Relaxed point defects in SbCsK2 (Fm-3m)

Each is one defect in a periodic cell, named by the atoms that it adds and removes. Nearby atoms may have rearranged, and its site needn't be the most stable one. Unless it was free, the lattice is the bulk crystal's, which may come from another functional.

Sb in place of one K atom (Cs12K23Sb13, charge -1, atomic moments summing to 0.4 μB), loosely relaxed in r2SCAN+rVV10:
48
Lattice="0 8.5469 -8.5469 0 -8.5469 -8.5469 -12.8203 0 -4.2734" pbc="T T T"
Sb -12.537 0.869 -20.109
Sb -12.738 -4.195 -17.043
Sb -8.429 -0.101 -16.901
Cs -3.701 0.168 -16.947
Cs -12.624 0.273 -16.656
K -6.525 2.357 -15.2
K -6.165 -2.033 -15.002
K -10.597 -2.109 -14.852
K -1.898 -1.993 -14.797
K -10.414 2.246 -14.747
K -2.336 2.453 -14.477
Sb -8.367 -4.136 -12.955
Cs -12.772 4.286 -12.866
Cs -4.299 -4.13 -12.766
Cs -8.189 -0.035 -12.81
Cs -4.681 4.362 -12.764
Sb -4.253 0.031 -12.677
Sb -12.761 0.063 -12.732
Sb -8.486 4.37 -12.658
Sb -0.092 4.425 -12.664
Cs -12.719 -4.127 -12.592
K -2.455 6.264 -10.871
K -1.991 -6.355 -10.775
K -10.44 -2.043 -10.685
K -10.598 2.216 -10.654
K -6.322 -6.406 -10.584
K -2.037 -2.094 -10.638
K -6.371 2.167 -10.55
K -2.186 2.233 -10.578
K -6.382 6.652 -10.553
K -10.656 6.469 -10.534
K -6.525 -2.34 -10.377
Cs -9.875 -5.621 -9.917
Cs -12.738 -0.11 -8.777
Sb -4.102 -4.258 -8.505
Cs -4.239 0.031 -8.524
Sb -8.462 0.136 -8.549
Sb -4.198 4.311 -8.457
Cs -8.43 4.354 -8.439
K -10.187 -2.472 -6.802
K -6.529 -2.053 -6.445
K -2.206 -2.096 -6.351
K -10.676 2.182 -6.414
K -6.39 2.152 -6.323
K -2.097 2.243 -6.337
Sb -12.698 -0.64 -5.284
Sb -4.304 0.077 -4.274
Cs -8.894 0.128 -4.162

Cs in place of one Sb atom (Cs13K24Sb11, charge -2), loosely relaxed in r2SCAN+rVV10:
48
Lattice="0 8.5469 -8.5469 0 -8.5469 -8.5469 -12.8203 0 -4.2734" pbc="T T T"
Cs -4.3 -0.032 -17.085
Sb -8.461 0.006 -17.011
Cs -0.39 -0.245 -16.542
K -10.714 -2.121 -14.991
K -6.425 -2.111 -14.961
K -10.721 2.159 -14.979
K -6.397 2.094 -14.948
K -2.373 -2.362 -14.77
K -2.401 2.396 -14.821
Cs -8.607 0.012 -12.875
Sb -8.519 -4.237 -12.85
Sb -4.284 -0.002 -12.805
Cs -0.082 -0.011 -12.779
Sb -8.514 4.228 -12.818
Cs -12.799 4.3 -12.766
Cs -12.735 -4.229 -12.743
Cs -4.54 -4.235 -12.698
Cs -4.534 4.334 -12.747
K -2.265 -6.221 -10.89
K -2.237 6.215 -10.937
K -6.409 -6.537 -10.71
K -2.097 -2.162 -10.661
K -10.68 -2.122 -10.676
K -6.459 -2.041 -10.697
K -10.687 2.119 -10.692
K -6.403 2.078 -10.693
K -2.108 2.168 -10.693
K -6.448 6.484 -10.692
K -10.429 -6.276 -10.485
K -10.461 6.308 -10.533
Sb -4.36 -4.195 -8.597
Sb -8.488 0.021 -8.611
Cs -4.231 0.007 -8.565
Sb -12.794 4.334 -8.634
Sb -4.328 4.267 -8.587
Cs -8.306 -4.28 -8.54
Sb -0.007 0.026 -8.526
Cs -8.414 4.219 -8.517
K -10.556 -2.312 -6.651
K -10.671 2.255 -6.6
K -6.424 -2.071 -6.436
K -2.157 -2.149 -6.443
K -6.401 2.119 -6.412
K -2.171 2.175 -6.42
Sb -0.003 -4.336 -4.38
Cs -8.6 0.032 -4.383
Sb -4.324 -0.039 -4.342
Cs -0.083 -0.003 -4.339

Cs in place of one Sb atom (Cs13K24Sb11, charge +1, atomic moments summing to 0.3 μB), relaxed in r2SCAN+rVV10:
48
Lattice="0 8.5469 -8.5469 0 -8.5469 -8.5469 -12.8203 0 -4.2734" pbc="T T T"
Sb -8.494 -0.009 -17.054
Cs -4.281 0.018 -17.072
K -10.626 -2.158 -14.988
K -10.618 2.162 -14.982
K -6.426 -2.068 -14.918
K -6.467 2.056 -14.933
K -2.341 -2.343 -14.722
K -2.304 2.339 -14.723
Sb -8.528 -4.265 -12.821
Cs -4.593 -4.3 -12.813
Sb -12.818 -0.002 -12.822
Cs -8.645 -0.021 -12.806
Sb -4.324 0.012 -12.778
Cs -12.815 4.022 -12.811
Cs -4.599 4.238 -12.818
Sb -8.528 4.28 -12.821
Cs -0.001 0.001 -12.678
K -2.303 -6.233 -10.922
K -2.338 6.205 -10.919
K -6.431 -6.478 -10.679
K -10.634 -2.165 -10.653
K -2.205 -2.157 -10.726
K -6.383 -2.04 -10.692
K -6.434 2.039 -10.681
K -2.183 2.165 -10.715
K -6.385 6.484 -10.691
K -10.613 2.159 -10.644
K -10.477 -6.2 -10.448
K -10.516 6.234 -10.449
Cs -12.815 0 -8.689
Cs 0 -4.019 -8.562
Sb -8.493 -0.012 -8.593
Cs -4.174 0.023 -8.562
Cs -8.222 4.303 -8.566
Sb -4.288 4.268 -8.551
Cs -0.002 -8.529 -8.544
Sb -12.818 -4.271 -8.547
Sb -4.285 -4.28 -8.549
Cs -8.216 -4.233 -8.55
Sb -12.819 4.276 -8.549
K -10.471 2.346 -6.653
K -10.514 -2.334 -6.643
K -6.391 2.071 -6.454
K -2.199 -2.16 -6.386
K -6.352 -2.055 -6.434
K -2.188 2.161 -6.385
Cs -8.538 -0.014 -4.296
Sb -4.322 0.01 -4.317

Cs in place of one Sb atom (Cs13K24Sb11, charge -1, atomic moments summing to 0.3 μB), loosely relaxed in r2SCAN+rVV10:
48
Lattice="0 8.5469 -8.5469 0 -8.5469 -8.5469 -12.8203 0 -4.2734" pbc="T T T"
Cs -4.248 -0.042 -17.112
Sb -8.476 0.016 -17.02
Cs -0.131 0.054 -17.005
K -10.689 -2.14 -15.011
K -10.704 2.166 -14.971
K -6.42 -2.068 -14.948
K -6.391 2.057 -14.928
K -2.384 2.343 -14.758
K -2.345 -2.35 -14.729
Sb -0.022 4.224 -12.87
Cs -12.741 -4.279 -12.807
Sb -8.497 -4.204 -12.826
Cs -8.638 -0.007 -12.847
Cs -0.072 0.013 -12.77
Sb -8.49 4.214 -12.831
Cs -12.813 4.338 -12.799
Cs -4.581 -4.217 -12.727
Sb -4.335 -0.004 -12.745
Cs -4.559 4.314 -12.748
K -2.329 -6.223 -10.907
K -2.287 6.218 -10.892
K -6.426 -6.52 -10.725
K -2.121 -2.19 -10.663
K -6.456 -2.029 -10.678
K -6.442 2.053 -10.698
K -10.69 2.154 -10.684
K -2.148 2.184 -10.679
K -6.466 6.483 -10.707
K -10.677 -2.135 -10.646
K -10.476 -6.255 -10.469
K -10.502 6.243 -10.457
Cs -8.278 -4.291 -8.555
Sb -4.355 -4.247 -8.567
Sb -8.514 0.005 -8.598
Cs -4.196 0.02 -8.573
Sb -0.014 -0.006 -8.552
Sb -4.359 4.235 -8.559
Cs -8.308 4.224 -8.527
K -10.552 -2.339 -6.656
K -10.566 2.288 -6.601
K -2.17 -2.183 -6.428
K -6.424 -2.05 -6.43
K -6.397 2.06 -6.402
K -2.181 2.186 -6.415
Cs -0.061 0.017 -4.352
Cs -8.698 -0.009 -4.322
Sb -4.339 -0.022 -4.33
Sb -0.013 4.275 -4.282

K in place of one Sb atom (Cs12K25Sb11, charge -2, atomic moments summing to 0.8 μB), relaxed in r2SCAN+rVV10:
48
Lattice="0 8.5469 -8.5469 0 -8.5469 -8.5469 -12.8203 0 -4.2734" pbc="T T T"
Cs -4.437 -0.125 -17.097
Sb -8.461 0.004 -16.987
K -10.667 -2.154 -14.974
K -6.436 -2.119 -14.906
K -10.659 2.134 -14.936
K -6.376 2.077 -14.913
K -2.223 -2.258 -14.804
K -2.309 2.226 -14.829
Cs -4.426 4.356 -12.85
Sb -8.488 -4.232 -12.808
Cs -4.431 -4.225 -12.817
Cs -12.77 -4.148 -12.809
Cs -8.557 -0.006 -12.806
Cs -12.782 4.155 -12.83
Sb -8.497 4.233 -12.832
Sb -0.017 4.242 -12.828
Sb -4.328 -0.027 -12.735
Cs -0.083 0.048 -12.553
K -2.314 -6.315 -10.808
K -2.23 6.308 -10.84
K -6.386 -6.437 -10.672
K -10.667 -2.156 -10.654
K -2.147 -2.193 -10.654
K -6.44 -2.12 -10.679
K -6.388 2.111 -10.708
K -10.649 2.165 -10.711
K -2.225 2.195 -10.65
K -6.451 6.429 -10.715
K -10.567 -6.333 -10.52
K -10.576 6.339 -10.504
Sb -8.486 0.019 -8.645
Cs -4.301 -0.043 -8.556
Cs -8.41 4.241 -8.562
Sb -4.385 4.247 -8.553
K -0.011 -8.539 -8.545
Cs -8.418 -4.332 -8.511
Sb -4.369 -4.209 -8.538
Sb -0.006 0.002 -8.545
K -10.587 -2.207 -6.586
K -10.582 2.236 -6.572
K -6.424 2.118 -6.452
K -2.226 2.189 -6.454
K -2.148 -2.154 -6.433
K -6.471 -2.091 -6.437
Cs -0.05 0.075 -4.541
Sb -4.338 -0.007 -4.362
Cs -8.425 0.068 -4.277
Sb -0.014 4.238 -4.26

K in place of one Sb atom (Cs12K25Sb11, charge -4), relaxed in r2SCAN+rVV10:
48
Lattice="0 8.5469 -8.5469 0 -8.5469 -8.5469 -12.8203 0 -4.2734" pbc="T T T"
Cs -4.478 -0.16 -17.15
Sb -8.443 0.03 -16.981
K -10.645 -2.14 -14.966
K -6.449 -2.124 -14.908
K -6.315 2.04 -14.912
K -10.701 2.125 -14.932
K -2.289 2.199 -14.862
K -2.246 -2.244 -14.837
Cs -4.427 4.364 -12.942
Sb -0.018 -4.283 -12.814
Cs -12.743 -4.165 -12.786
Sb -8.461 -4.246 -12.811
Cs -4.398 -4.196 -12.814
Cs -8.546 0.029 -12.792
Sb -8.455 4.187 -12.843
Sb -0.023 4.258 -12.824
Sb -4.33 -0.072 -12.709
Cs -0.098 -0.012 -12.596
K -2.263 6.32 -10.864
K -2.327 -6.305 -10.793
K -6.361 -6.4 -10.664
K -6.479 -2.141 -10.655
K -6.364 2.132 -10.726
K -10.681 2.198 -10.738
K -2.243 2.189 -10.697
K -6.472 6.388 -10.73
K -10.634 -2.169 -10.639
K -2.148 -2.203 -10.619
K -10.563 -6.324 -10.493
K -10.546 6.32 -10.54
Cs -12.809 0.076 -8.768
Sb -8.5 0.071 -8.661
Cs -4.314 -0.05 -8.569
Cs -8.431 4.216 -8.564
Cs -0.063 4.167 -8.582
Sb -4.386 -4.18 -8.516
Sb -0.007 0.005 -8.545
Sb -4.392 4.255 -8.548
Cs -8.408 -4.363 -8.427
K -10.552 -2.219 -6.543
K -10.571 2.242 -6.543
K -2.124 -2.13 -6.437
K -6.53 -2.041 -6.438
K -6.404 2.13 -6.445
K -2.223 2.16 -6.426
Sb -4.377 -0.04 -4.383
Cs -8.394 0.128 -4.218
K -0.008 0 -0.007

K in place of one Sb atom (Cs12K25Sb11, charge +1, atomic moments summing to 0.4 μB), relaxed in r2SCAN+rVV10:
48
Lattice="0 8.5469 -8.5469 0 -8.5469 -8.5469 -12.8203 0 -4.2734" pbc="T T T"
Sb -8.542 -0.009 -17.117
Cs -4.374 0.036 -17.074
K -0.01 0.001 -17.093
K -10.644 -2.141 -15.013
K -10.647 2.156 -14.998
K -6.433 -2.077 -14.928
K -6.475 2.083 -14.929
K -2.309 -2.367 -14.822
K -2.256 2.349 -14.826
Cs -4.561 -4.303 -12.812
Sb -0.01 -4.273 -12.822
Sb -8.497 -4.214 -12.814
Cs -8.651 -0.03 -12.807
Sb -4.288 0.012 -12.843
Cs -4.54 4.224 -12.814
Sb -8.519 4.259 -12.819
Sb -0.012 4.273 -12.817
Cs -0.025 -0.004 -12.663
K -2.266 -6.205 -10.826
K -2.31 6.184 -10.825
K -6.451 -6.444 -10.682
K -2.208 -2.162 -10.735
K -6.397 -2.034 -10.674
K -6.444 2.036 -10.685
K -2.174 2.168 -10.73
K -6.394 6.442 -10.686
K -10.661 -2.154 -10.639
K -10.641 2.159 -10.643
K -10.541 -6.181 -10.537
K -10.578 6.204 -10.542
Sb -4.331 -4.258 -8.55
Cs -8.302 -4.219 -8.551
Cs -0.009 -3.994 -8.568
Cs -4.185 0.028 -8.558
Cs -8.289 4.298 -8.552
Sb -8.558 -0.017 -8.521
Sb -0.011 -0.002 -8.546
Cs -0.016 3.989 -8.535
Sb -4.355 4.216 -8.549
K -10.585 -2.347 -6.543
K -10.54 2.37 -6.547
K -2.197 -2.152 -6.369
K -6.364 -2.073 -6.443
K -6.421 2.072 -6.437
K -2.198 2.141 -6.351
Cs -0.003 0.005 -4.43
Cs -8.477 -0.033 -4.289
Sb -4.301 0.013 -4.252

K in place of one Sb atom (Cs12K25Sb11, charge -1, atomic moments summing to 0.4 μB), relaxed in r2SCAN+rVV10:
48
Lattice="0 8.5469 -8.5469 0 -8.5469 -8.5469 -12.8203 0 -4.2734" pbc="T T T"
Cs -4.403 -0.132 -17.085
Sb -8.47 0.013 -16.996
K -10.656 -2.161 -14.976
K -6.443 -2.108 -14.91
K -10.662 2.146 -14.94
K -6.374 2.07 -14.912
K -2.237 -2.274 -14.796
K -2.316 2.255 -14.828
Cs -12.788 -4.154 -12.81
Sb -8.461 -4.221 -12.81
Cs -4.457 -4.224 -12.813
Cs -8.586 0.003 -12.8
Cs -12.784 4.166 -12.828
Sb -8.475 4.223 -12.83
Sb -0.022 4.251 -12.826
Cs -4.441 4.362 -12.844
Sb -4.327 -0.03 -12.736
Cs -0.086 0.042 -12.585
K -2.315 -6.283 -10.808
K -2.241 6.302 -10.828
K -6.387 -6.449 -10.672
K -10.661 -2.166 -10.652
K -2.159 -2.194 -10.662
K -6.451 -2.105 -10.681
K -6.378 2.099 -10.707
K -10.65 2.175 -10.704
K -2.215 2.194 -10.665
K -6.444 6.445 -10.702
K -10.566 -6.321 -10.529
K -10.563 6.302 -10.501
Sb -8.495 0.029 -8.636
Cs -4.279 -0.046 -8.564
Cs -8.379 4.229 -8.562
Sb -4.4 4.232 -8.558
K -0.009 -8.542 -8.546
Cs -8.387 -4.351 -8.524
Sb -4.388 -4.207 -8.542
Sb 0 -0.001 -8.545
K -10.565 -2.251 -6.591
K -10.58 2.256 -6.578
K -6.4 2.102 -6.451
K -2.156 -2.161 -6.43
K -6.476 -2.073 -6.437
K -2.217 2.183 -6.437
Cs -0.048 0.073 -4.506
Sb -4.338 -0.008 -4.362
Cs -8.484 0.082 -4.286
Sb -0.017 4.253 -4.267

K in place of one Sb atom (Cs12K25Sb11, charge -3, atomic moments summing to 0.4 μB), relaxed in r2SCAN+rVV10:
48
Lattice="0 8.5469 -8.5469 0 -8.5469 -8.5469 -12.8203 0 -4.2734" pbc="T T T"
Cs -4.45 -0.15 -17.105
Sb -8.449 0.029 -16.98
K -10.666 -2.151 -14.976
K -6.45 -2.117 -14.902
K -10.66 2.142 -14.932
K -6.35 2.08 -14.903
K -2.325 2.235 -14.852
K -2.21 -2.247 -14.811
Cs -4.422 4.366 -12.855
Cs -12.765 -4.162 -12.805
Sb -8.472 -4.236 -12.818
Cs -4.426 -4.209 -12.824
Cs -8.56 0.004 -12.8
Cs -12.8 4.17 -12.842
Sb -8.471 4.215 -12.836
Sb -0.023 4.242 -12.829
Sb -4.323 -0.049 -12.718
Cs -0.097 0.05 -12.596
K -2.339 -6.303 -10.793
K -2.23 6.321 -10.838
K -6.37 -6.419 -10.663
K -10.669 -2.163 -10.652
K -6.452 -2.117 -10.671
K -6.376 2.109 -10.72
K -10.656 2.182 -10.723
K -2.22 2.195 -10.664
K -6.469 6.415 -10.721
K -2.139 -2.204 -10.645
K -10.564 -6.35 -10.522
K -10.553 6.322 -10.517
Sb -8.491 0.045 -8.654
Cs -4.3 -0.052 -8.561
Cs -8.412 4.222 -8.554
K -0.007 -8.535 -8.544
Cs -8.417 -4.349 -8.508
Sb -4.387 -4.2 -8.524
Sb -0.004 0.002 -8.545
Sb -4.387 4.246 -8.545
K -10.569 -2.22 -6.571
K -10.595 2.229 -6.563
K -6.409 2.11 -6.451
K -2.146 -2.159 -6.432
K -6.504 -2.09 -6.444
K -2.216 2.178 -6.442
Cs -0.046 0.08 -4.502
Sb -4.359 -0.026 -4.379
Cs -8.417 0.102 -4.269
Sb -0.015 4.241 -4.256

One Sb vacancy (Cs23K46Sb22, charge +3), relaxed in r2SCAN+rVV10:
91
Lattice="-8.5469 12.8203 -4.2734 -12.8203 -8.5469 4.2734 8.5469 4.2734 12.8203" pbc="T T T"
K -10.854 10.503 -1.976
K -6.299 10.519 -1.994
Cs -8.564 4.243 -0.011
Cs -16.843 4.258 -0.004
Sb -12.865 4.258 0.023
Sb -4.221 4.255 0.01
Sb -8.573 8.54 -0.024
Cs -12.929 8.415 0.114
Cs -4.171 8.461 0.101
K -14.981 -2.111 2.072
K -10.616 -2.09 2.092
K -10.679 2.133 2.139
K -10.67 6.386 2.146
K -6.437 6.401 2.115
K -6.44 10.576 2.121
K -6.418 -2.158 2.19
K -14.949 2.086 2.189
K -6.418 2.192 2.176
K -14.989 6.389 2.244
K -2.136 6.386 2.234
K -10.723 10.631 2.158
K -2.266 2.287 2.289
Cs -4.38 12.674 4.159
Sb -8.556 -4.299 4.293
Cs -12.783 -4.003 4.277
Sb -12.809 -0.029 4.293
Cs -8.562 0.029 4.263
Sb -4.24 -0.009 4.25
Sb -17.147 4.232 4.265
Sb 0.018 4.247 4.273
Cs -12.787 4.255 4.266
Sb -8.538 4.268 4.283
Sb -12.827 8.544 4.309
Cs -8.572 8.53 4.28
Sb -4.301 8.529 4.272
Cs -4.382 4.369 4.377
Cs -0.003 0.02 4.527
K -2.3 14.785 6.231
K -6.402 -2.112 6.403
K -14.919 2.134 6.404
K -10.696 2.13 6.406
K -6.379 2.076 6.384
K -2.178 2.19 6.436
K 2.18 2.202 6.438
K -15 6.345 6.384
K -10.643 6.357 6.384
K -2.123 6.418 6.415
K 2.102 6.412 6.416
K -6.442 6.471 6.435
K -2.205 10.643 6.363
K -6.417 10.66 6.418
K -10.619 -2.103 6.452
K -10.521 -6.239 6.587
Cs -12.817 8.527 8.293
Cs -8.439 4.179 8.442
Cs -12.815 0 8.547
Sb -8.524 0.019 8.547
Cs -4.248 0.015 8.54
Sb 0.009 0.001 8.513
Sb -12.838 4.297 8.549
Sb -4.283 4.28 8.54
Sb -0.009 8.578 8.528
Cs -0.034 12.555 8.544
Sb -4.262 12.847 8.525
Cs -0.03 4.294 8.553
Sb 4.328 4.314 8.552
Cs -4.257 8.518 8.559
Sb -8.579 8.553 8.568
Cs -8.443 -4.127 8.659
K -10.556 6.26 10.532
K -10.685 2.161 10.588
K 2.169 2.158 10.576
K -6.402 6.353 10.644
K 2.128 6.463 10.632
K -6.401 10.706 10.632
K -2.096 -2.084 10.661
K -6.38 -2.029 10.699
K -6.384 2.147 10.703
K -2.148 2.162 10.676
K -2.14 6.415 10.682
K -2.202 10.638 10.727
K 2.163 10.66 10.749
Cs -8.648 0.087 12.72
Cs 0.109 0.131 12.706
Sb -4.244 0.007 12.846
Sb -8.599 4.295 12.81
Cs -4.253 4.306 12.831
Sb 0.044 4.292 12.797
Cs 4.023 4.291 12.824
K -6.52 -1.971 14.816
K -1.966 -1.953 14.798

One Sb vacancy (Cs23K46Sb22, charge +2, atomic moments summing to 0.2 μB), relaxed in r2SCAN+rVV10:
91
Lattice="-8.5469 12.8203 -4.2734 -12.8203 -8.5469 4.2734 8.5469 4.2734 12.8203" pbc="T T T"
K -10.8 10.567 -2.035
K -6.311 10.564 -2.03
Cs -16.891 4.242 0.002
Cs -8.538 4.244 -0.005
Sb -12.84 4.25 0.008
Sb -4.248 4.264 0.001
Sb -8.567 8.54 -0.037
Cs -12.884 8.462 0.074
Cs -4.171 8.474 0.067
K -14.974 -2.12 2.086
K -10.652 -2.101 2.12
K -10.684 2.125 2.137
K -10.671 6.394 2.131
K -6.43 6.412 2.129
K -6.426 10.609 2.124
K -10.707 10.656 2.146
K -6.423 -2.15 2.176
K -14.95 2.101 2.183
K -6.412 2.177 2.166
K -2.236 2.267 2.242
K -14.968 6.396 2.212
K -2.141 6.398 2.201
Cs -4.345 12.714 4.188
Sb -8.554 -4.293 4.284
Cs -12.813 -4.053 4.27
Sb -12.815 -0.017 4.291
Cs -8.561 0.037 4.275
Sb -4.253 -0.004 4.255
Sb -17.128 4.247 4.262
Cs -12.794 4.25 4.273
Sb -8.55 4.262 4.277
Cs -4.358 4.33 4.333
Sb 0.013 4.272 4.268
Sb -12.822 8.547 4.286
Cs -8.564 8.537 4.278
Sb -4.289 8.537 4.267
Cs 0 8.546 4.273
Cs -0.002 0.007 4.476
K -2.26 14.834 6.28
K -10.646 -2.111 6.441
K -6.409 -2.117 6.403
K -14.941 2.13 6.405
K -10.686 2.131 6.424
K -6.386 2.111 6.404
K -2.161 2.172 6.418
K 2.161 2.175 6.424
K -14.981 6.372 6.396
K -10.657 6.377 6.403
K -6.435 6.439 6.417
K -2.133 6.417 6.395
K 2.121 6.416 6.416
K -6.414 10.662 6.416
K -2.176 10.658 6.379
K -10.561 -6.288 6.541
Cs -12.819 8.54 8.345
Cs -4.255 0.011 8.543
Sb 0.004 0.001 8.533
Cs -8.462 4.219 8.487
Sb -4.27 4.285 8.542
Cs -0.026 4.297 8.548
Cs -4.26 8.51 8.545
Sb -0.005 8.563 8.531
Cs -0.008 12.6 8.549
Sb -4.264 12.844 8.535
Cs -8.477 -4.167 8.632
Sb -8.532 0.011 8.556
Sb -12.832 4.276 8.555
Sb 4.307 4.301 8.556
Sb -8.568 8.545 8.566
K -10.681 2.149 10.621
K 2.148 2.152 10.608
K -10.585 6.282 10.577
K 2.131 6.445 10.639
K -6.399 10.696 10.645
K -6.395 -2.062 10.698
K -2.112 -2.11 10.674
K -6.39 2.137 10.692
K -2.15 2.152 10.689
K -6.408 6.372 10.652
K -2.138 6.422 10.683
K -2.169 10.649 10.7
K 2.154 10.669 10.734
Cs 0.062 0.085 12.745
Cs -8.649 0.074 12.753
Sb -8.573 4.281 12.817
Cs -4.28 4.302 12.825
Sb 0.026 4.296 12.812
Cs 4.069 4.307 12.816
Sb -4.255 0.008 12.855
K -6.51 -2.019 14.851
K -2.02 -2.02 14.854

One Cs vacancy (Cs22K46Sb23, charge -1), relaxed in r2SCAN+rVV10:
91
Lattice="-8.5469 12.8203 -4.2734 -12.8203 -8.5469 4.2734 8.5469 4.2734 12.8203" pbc="T T T"
K -10.685 10.686 -2.104
K -6.418 10.695 -2.147
Cs -17.098 4.323 0.044
Sb -12.836 4.288 0.018
Cs -8.551 4.271 0
Sb -4.276 4.271 0.007
Sb -8.546 8.539 -0.005
Cs -4.272 8.558 -0.003
Cs -12.869 8.55 0.056
K -14.95 -2.154 2.142
K -10.698 -2.137 2.142
K -6.4 -2.131 2.142
K -14.946 2.141 2.136
K -6.414 2.132 2.139
K -2.13 2.12 2.134
K -10.695 6.398 2.129
K -6.406 6.414 2.14
K -2.128 6.419 2.13
K -10.678 10.705 2.112
K -6.425 10.689 2.145
K -10.693 2.143 2.16
K -15.142 6.583 2.316
Sb -8.55 -4.276 4.163
Cs -4.272 12.863 4.228
Sb -12.8 -8.526 4.306
Cs -12.768 -4.279 4.325
Sb -12.799 -0.032 4.298
Cs -8.547 -0.044 4.32
Sb -4.299 -0.022 4.3
Cs 0.051 0.057 4.276
Sb -17.09 4.161 4.282
Cs -12.872 4.327 4.277
Sb -8.543 4.274 4.267
Cs -4.26 4.268 4.276
Sb -0.097 4.267 4.273
Sb -12.722 8.55 4.273
Cs -8.561 8.548 4.271
Sb -4.274 8.546 4.283
K 2.327 2.318 6.234
K 2.323 6.239 6.228
K -15.14 6.578 6.243
K -14.934 2.13 6.432
K -10.705 2.138 6.388
K -6.406 2.132 6.402
K -2.145 2.114 6.437
K -10.69 6.401 6.422
K -6.411 6.405 6.406
K -2.122 6.421 6.419
K -6.407 10.691 6.404
K -2.127 10.677 6.39
K -2.116 14.959 6.403
K -10.498 -6.234 6.594
K -10.5 -2.318 6.583
K -6.596 -2.313 6.587
Cs -12.769 -0.051 8.544
Cs -4.323 -0.053 8.546
Sb 0.029 0.031 8.519
Sb -8.553 0.107 8.541
Sb -12.844 4.302 8.529
Cs -8.549 4.262 8.547
Cs 0.047 4.269 8.491
Sb -8.543 8.55 8.539
Cs -4.272 8.547 8.55
Sb 0.019 8.534 8.524
Cs -12.873 8.556 8.496
Sb -4.255 12.82 8.54
Cs -0.006 12.825 8.549
Sb -4.274 4.283 8.551
Sb 4.28 4.273 8.658
K -6.593 -2.317 10.503
K -2.139 -2.118 10.682
K -10.701 2.138 10.686
K -6.405 2.126 10.69
K -2.138 2.14 10.656
K 2.13 2.131 10.68
K -10.694 6.43 10.675
K -6.424 6.412 10.695
K -2.125 6.402 10.672
K 2.131 6.417 10.671
K -6.4 10.672 10.694
K -2.145 10.692 10.69
K 2.142 10.676 10.677
Cs -8.544 -0.047 12.773
Sb -4.294 -0.022 12.79
Cs -0.007 0.002 12.834
Sb -8.55 4.275 12.823
Cs -4.269 4.271 12.82
Sb -0.015 4.277 12.822
Cs 4.28 4.27 12.811
K -2.156 -2.16 14.953
K -6.391 -2.114 14.964
